Relaxed structures from a DFT study of atomic H adsorbed on Al-terminated θ-CuAl2(001) precovered with 15.7 Al per nm²

They can include metastable forms and reference structures, such as a clean host or a free molecule. Learned potentials proposed many of the starting structures, and made any amorphous part.

A slab (Al87Cu24H), relaxed in rev-vdW-DF2 with the first 48 atoms held:
112
Lattice="12.0884 0 0 0 12.0884 0 0 0 25" pbc="T T F"
Al 3.979 0.957 6
Al 10.023 0.957 6
Al 0.957 2.065 6
Al 7.001 2.065 6
Al 5.088 3.979 6
Al 11.132 3.979 6
Al 2.065 5.088 6
Al 8.11 5.088 6
Al 3.979 7.001 6
Al 10.023 7.001 6
Al 0.957 8.11 6
Al 7.001 8.11 6
Al 5.088 10.023 6
Al 11.132 10.023 6
Al 2.065 11.132 6
Al 8.11 11.132 6
Cu 0 0 7.218
Cu 6.044 0 7.218
Cu 3.022 3.022 7.218
Cu 9.066 3.022 7.218
Cu 0 6.044 7.218
Cu 6.044 6.044 7.218
Cu 3.022 9.066 7.218
Cu 9.066 9.066 7.218
Al 2.065 0.957 8.435
Al 8.11 0.957 8.435
Al 5.088 2.065 8.435
Al 11.132 2.065 8.435
Al 0.957 3.979 8.435
Al 7.001 3.979 8.435
Al 3.979 5.088 8.435
Al 10.023 5.088 8.435
Al 2.065 7.001 8.435
Al 8.11 7.001 8.435
Al 5.088 8.11 8.435
Al 11.132 8.11 8.435
Al 0.957 10.023 8.435
Al 7.001 10.023 8.435
Al 3.979 11.132 8.435
Al 10.023 11.132 8.435
Cu 0 0 9.653
Cu 6.044 0 9.653
Cu 3.022 3.022 9.653
Cu 9.066 3.022 9.653
Cu 0 6.044 9.653
Cu 6.044 6.044 9.653
Cu 3.022 9.066 9.653
Cu 9.066 9.066 9.653
Al 3.969 0.943 10.772
Al 10.021 0.949 10.844
Al 0.931 2.072 10.838
Al 7.021 2.056 10.814
Al 5.045 4.024 10.82
Al 11.146 3.951 10.817
Al 8.103 5.102 10.775
Al 10.002 6.987 10.76
Al 0.998 8.049 10.828
Al 6.982 8.137 10.835
Al 5.112 10.011 10.832
Al 11.117 10.035 10.816
Al 2.079 11.127 10.784
Al 2.064 5.082 10.869
Al 3.965 6.991 10.871
Al 8.119 11.15 10.862
Cu 6.089 0.025 12.129
Cu 2.972 3.02 12.115
Cu 9.07 3.008 12.133
Cu 0.005 5.98 12.125
Cu 6.001 6.085 12.127
Cu 3.038 9.022 12.132
Cu 9.059 9.114 12.126
Cu 12.08 12.079 12.138
Al 5.098 2.161 12.944
Al 6.972 3.976 12.999
Al 9.939 5.149 13.031
Al 11.168 8.082 12.963
Al 0.912 9.937 12.973
Al 2.127 0.87 13.058
Al 4.063 11.059 13.129
Al 8.052 7.07 13.152
Al 8.146 0.965 13.336
Al 11.09 2.021 13.279
Al 0.945 3.95 13.327
Al 3.912 5.085 13.259
Al 2.056 6.955 13.304
Al 10.009 11.204 13.315
Al 5.087 8.132 13.367
Al 7.017 10.064 13.355
Al 5.87 0.335 14.748
Al 6.159 5.884 14.747
Al 9.315 8.936 14.714
Al 3.124 2.769 14.78
Al 8.911 3.289 14.82
Al 11.849 6.09 14.79
Al 2.818 9.224 14.792
Al 0.292 11.782 14.826
Al 5.914 3.154 15.349
Al 0.063 8.878 15.35
Al 9.096 6.013 15.478
Al 3.083 12.065 15.502
Al 0.307 2.283 15.637
Al 10.043 0.955 15.677
Al 5.24 10.034 15.669
Al 7.843 10.872 16.006
Al 7.249 7.994 16.108
Al 1.458 4.493 16.184
Al 4.069 4.893 16.185
Al 1.871 7.125 16.234
Al 4.539 7.527 16.186
Al 7.581 1.473 16.48
Al 10.499 10.57 16.492
H 11.077 1.866 16.773

A slab (Al87Cu24H), relaxed in rev-vdW-DF2 with the first 48 atoms held:
112
Lattice="12.0884 0 0 0 12.0884 0 0 0 25" pbc="T T F"
Al 3.979 0.957 6
Al 10.023 0.957 6
Al 0.957 2.065 6
Al 7.001 2.065 6
Al 5.088 3.979 6
Al 11.132 3.979 6
Al 2.065 5.088 6
Al 8.11 5.088 6
Al 3.979 7.001 6
Al 10.023 7.001 6
Al 0.957 8.11 6
Al 7.001 8.11 6
Al 5.088 10.023 6
Al 11.132 10.023 6
Al 2.065 11.132 6
Al 8.11 11.132 6
Cu 0 0 7.218
Cu 6.044 0 7.218
Cu 3.022 3.022 7.218
Cu 9.066 3.022 7.218
Cu 0 6.044 7.218
Cu 6.044 6.044 7.218
Cu 3.022 9.066 7.218
Cu 9.066 9.066 7.218
Al 2.065 0.957 8.435
Al 8.11 0.957 8.435
Al 5.088 2.065 8.435
Al 11.132 2.065 8.435
Al 0.957 3.979 8.435
Al 7.001 3.979 8.435
Al 3.979 5.088 8.435
Al 10.023 5.088 8.435
Al 2.065 7.001 8.435
Al 8.11 7.001 8.435
Al 5.088 8.11 8.435
Al 11.132 8.11 8.435
Al 0.957 10.023 8.435
Al 7.001 10.023 8.435
Al 3.979 11.132 8.435
Al 10.023 11.132 8.435
Cu 0 0 9.653
Cu 6.044 0 9.653
Cu 3.022 3.022 9.653
Cu 9.066 3.022 9.653
Cu 0 6.044 9.653
Cu 6.044 6.044 9.653
Cu 3.022 9.066 9.653
Cu 9.066 9.066 9.653
Al 3.956 0.948 10.8
Al 9.986 0.934 10.791
Al 0.969 2.062 10.838
Al 7.004 2.077 10.816
Al 11.161 3.948 10.815
Al 5.043 4.032 10.841
Al 8.098 5.114 10.775
Al 10 6.999 10.774
Al 6.981 8.137 10.843
Al 11.15 10.012 10.791
Al 2.071 11.136 10.813
Al 2.083 5.095 10.862
Al 3.972 7.022 10.894
Al 1.012 8.067 10.857
Al 5.097 10.013 10.864
Al 8.084 11.117 10.89
Cu 12.067 0.015 12.029
Cu 2.985 2.994 12.131
Cu 9.078 3.027 12.123
Cu 0.001 6.006 12.127
Cu 6.004 6.089 12.134
Cu 9.066 9.108 12.13
Cu 6.083 0.015 12.165
Cu 2.999 9.067 12.171
Al 5.136 2.178 12.96
Al 7.025 3.994 13.049
Al 9.901 5.199 13.01
Al 11.215 8.157 12.961
Al 11.14 2.055 13.095
Al 0.893 10.137 13.131
Al 3.939 11.191 13.1
Al 10.042 11.235 13.119
Al 8.021 7.132 13.21
Al 1.864 0.947 13.291
Al 8.127 1.03 13.345
Al 0.989 3.987 13.303
Al 3.907 5.082 13.277
Al 2.061 6.963 13.314
Al 5.099 8.157 13.37
Al 7.052 10.069 13.429
Al 5.901 0.321 14.776
Al 3.173 2.766 14.793
Al 6.14 5.87 14.753
Al 11.836 6.103 14.762
Al 9.37 9.021 14.76
Al 2.845 9.212 14.8
Al 9.107 3.251 14.858
Al 10.072 0.678 15.371
Al 0.315 2.242 15.419
Al 5.977 3.137 15.39
Al 0.038 8.85 15.399
Al 9.102 6.006 15.49
Al 0.579 11.584 15.503
Al 3.24 12.062 15.585
Al 5.234 10.022 15.76
Al 7.246 8.004 16.024
Al 7.819 10.843 16.042
Al 1.421 4.456 16.154
Al 4.074 4.858 16.221
Al 4.525 7.493 16.192
Al 1.855 7.09 16.254
Al 7.737 1.468 16.459
Al 10.491 10.504 16.781
H 10.512 10.341 18.375

A slab (Al87Cu24H), relaxed in rev-vdW-DF2 with the first 48 atoms held:
112
Lattice="12.0884 0 0 0 12.0884 0 0 0 25" pbc="T T F"
Al 3.979 0.957 6
Al 10.023 0.957 6
Al 0.957 2.065 6
Al 7.001 2.065 6
Al 5.088 3.979 6
Al 11.132 3.979 6
Al 2.065 5.088 6
Al 8.11 5.088 6
Al 3.979 7.001 6
Al 10.023 7.001 6
Al 0.957 8.11 6
Al 7.001 8.11 6
Al 5.088 10.023 6
Al 11.132 10.023 6
Al 2.065 11.132 6
Al 8.11 11.132 6
Cu 0 0 7.218
Cu 6.044 0 7.218
Cu 3.022 3.022 7.218
Cu 9.066 3.022 7.218
Cu 0 6.044 7.218
Cu 6.044 6.044 7.218
Cu 3.022 9.066 7.218
Cu 9.066 9.066 7.218
Al 2.065 0.957 8.435
Al 8.11 0.957 8.435
Al 5.088 2.065 8.435
Al 11.132 2.065 8.435
Al 0.957 3.979 8.435
Al 7.001 3.979 8.435
Al 3.979 5.088 8.435
Al 10.023 5.088 8.435
Al 2.065 7.001 8.435
Al 8.11 7.001 8.435
Al 5.088 8.11 8.435
Al 11.132 8.11 8.435
Al 0.957 10.023 8.435
Al 7.001 10.023 8.435
Al 3.979 11.132 8.435
Al 10.023 11.132 8.435
Cu 0 0 9.653
Cu 6.044 0 9.653
Cu 3.022 3.022 9.653
Cu 9.066 3.022 9.653
Cu 0 6.044 9.653
Cu 6.044 6.044 9.653
Cu 3.022 9.066 9.653
Cu 9.066 9.066 9.653
Al 9.993 0.925 10.813
Al 3.958 0.954 10.786
Al 0.965 2.055 10.844
Al 7.003 2.069 10.808
Al 11.171 3.934 10.789
Al 5.04 4.039 10.846
Al 8.109 5.094 10.766
Al 10.021 6.989 10.765
Al 0.996 8.08 10.84
Al 6.972 8.146 10.817
Al 11.116 10.032 10.827
Al 2.067 11.135 10.799
Al 2.092 5.097 10.858
Al 3.973 7.012 10.885
Al 5.099 10.02 10.853
Al 8.104 11.131 10.87
Cu 6.076 0.03 12.141
Cu 2.992 3.018 12.129
Cu 9.059 2.993 12.111
Cu 0.035 6.001 12.115
Cu 6.021 6.096 12.144
Cu 3.013 9.067 12.148
Cu 12.055 12.084 12.077
Cu 9.056 9.103 12.161
Al 5.123 2.169 12.965
Al 6.995 3.983 13.014
Al 8.178 6.942 12.997
Al 11.196 8.113 12.969
Al 11.122 2.052 13.13
Al 10.042 5.048 13.05
Al 0.887 10.044 13.055
Al 3.918 11.216 13.056
Al 8.211 0.914 13.289
Al 1.896 0.985 13.255
Al 0.992 3.983 13.301
Al 3.947 5.103 13.321
Al 2.087 6.973 13.313
Al 5.074 8.141 13.305
Al 7.04 10.09 13.319
Al 10.14 11.125 13.401
Al 5.92 0.301 14.749
Al 3.191 2.791 14.8
Al 8.96 3.247 14.831
Al 6.26 5.923 14.781
Al 11.881 6.102 14.775
Al 9.244 8.834 14.765
Al 2.824 9.258 14.795
Al 0.506 11.627 15.303
Al 0.375 2.279 15.436
Al 6.008 3.137 15.373
Al 9.119 5.993 15.403
Al 0.025 8.844 15.377
Al 10.095 0.849 15.465
Al 5.365 9.89 15.54
Al 3.226 12.069 15.54
Al 7.848 10.848 16.01
Al 4.488 7.464 16.064
Al 1.493 4.491 16.171
Al 4.155 4.84 16.259
Al 1.841 7.137 16.287
Al 7.229 8.001 16.436
Al 7.699 1.438 16.486
Al 10.449 10.527 16.56
H 7.57 7.716 17.978

A slab (Al87Cu24H), relaxed in rev-vdW-DF2 with the first 48 atoms held:
112
Lattice="12.0884 0 0 0 12.0884 0 0 0 25" pbc="T T F"
Al 3.979 0.957 6
Al 10.023 0.957 6
Al 0.957 2.065 6
Al 7.001 2.065 6
Al 5.088 3.979 6
Al 11.132 3.979 6
Al 2.065 5.088 6
Al 8.11 5.088 6
Al 3.979 7.001 6
Al 10.023 7.001 6
Al 0.957 8.11 6
Al 7.001 8.11 6
Al 5.088 10.023 6
Al 11.132 10.023 6
Al 2.065 11.132 6
Al 8.11 11.132 6
Cu 0 0 7.218
Cu 6.044 0 7.218
Cu 3.022 3.022 7.218
Cu 9.066 3.022 7.218
Cu 0 6.044 7.218
Cu 6.044 6.044 7.218
Cu 3.022 9.066 7.218
Cu 9.066 9.066 7.218
Al 2.065 0.957 8.435
Al 8.11 0.957 8.435
Al 5.088 2.065 8.435
Al 11.132 2.065 8.435
Al 0.957 3.979 8.435
Al 7.001 3.979 8.435
Al 3.979 5.088 8.435
Al 10.023 5.088 8.435
Al 2.065 7.001 8.435
Al 8.11 7.001 8.435
Al 5.088 8.11 8.435
Al 11.132 8.11 8.435
Al 0.957 10.023 8.435
Al 7.001 10.023 8.435
Al 3.979 11.132 8.435
Al 10.023 11.132 8.435
Cu 0 0 9.653
Cu 6.044 0 9.653
Cu 3.022 3.022 9.653
Cu 9.066 3.022 9.653
Cu 0 6.044 9.653
Cu 6.044 6.044 9.653
Cu 3.022 9.066 9.653
Cu 9.066 9.066 9.653
Al 9.999 6.989 10.747
Al 9.99 0.935 10.808
Al 3.961 0.953 10.793
Al 0.959 2.065 10.833
Al 7.008 2.072 10.812
Al 11.159 3.947 10.802
Al 5.039 4.037 10.844
Al 2.082 5.101 10.848
Al 8.105 5.111 10.753
Al 0.997 8.074 10.839
Al 6.985 8.134 10.849
Al 11.124 10.029 10.814
Al 2.073 11.137 10.801
Al 3.965 7.018 10.886
Al 5.107 10.011 10.857
Al 8.096 11.14 10.877
Cu 12.07 0.007 12.071
Cu 2.985 3.016 12.124
Cu 9.066 3.028 12.118
Cu 0.008 6.001 12.119
Cu 6.008 6.106 12.143
Cu 6.074 0.032 12.15
Cu 3.006 9.068 12.154
Cu 9.044 9.121 12.152
Al 5.119 2.177 12.963
Al 6.999 3.992 13.011
Al 9.909 5.193 12.953
Al 11.182 8.114 12.951
Al 0.877 10.043 13.046
Al 11.126 2.075 13.111
Al 3.94 11.191 13.087
Al 1.919 0.977 13.235
Al 8.037 7.097 13.246
Al 8.163 0.993 13.32
Al 0.985 3.995 13.295
Al 3.861 5.11 13.278
Al 2.035 6.996 13.325
Al 5.054 8.17 13.349
Al 10.097 11.236 13.291
Al 7.01 10.105 13.382
Al 6.084 5.869 14.714
Al 9.32 9.021 14.705
Al 5.904 0.321 14.76
Al 3.18 2.788 14.802
Al 8.998 3.302 14.845
Al 11.828 6.089 14.774
Al 2.791 9.261 14.81
Al 0.486 11.632 15.276
Al 10.082 0.861 15.433
Al 0.376 2.277 15.412
Al 5.985 3.143 15.38
Al 9.164 5.962 15.449
Al 12.084 8.858 15.382
Al 3.198 12.083 15.549
Al 5.231 10.006 15.69
Al 7.221 7.973 16.001
Al 4.477 7.497 16.149
Al 7.795 10.831 16.109
Al 1.458 4.493 16.168
Al 4.103 4.849 16.275
Al 1.814 7.136 16.256
Al 7.701 1.451 16.455
Al 10.448 10.578 16.617
H 8.321 6.848 16.824
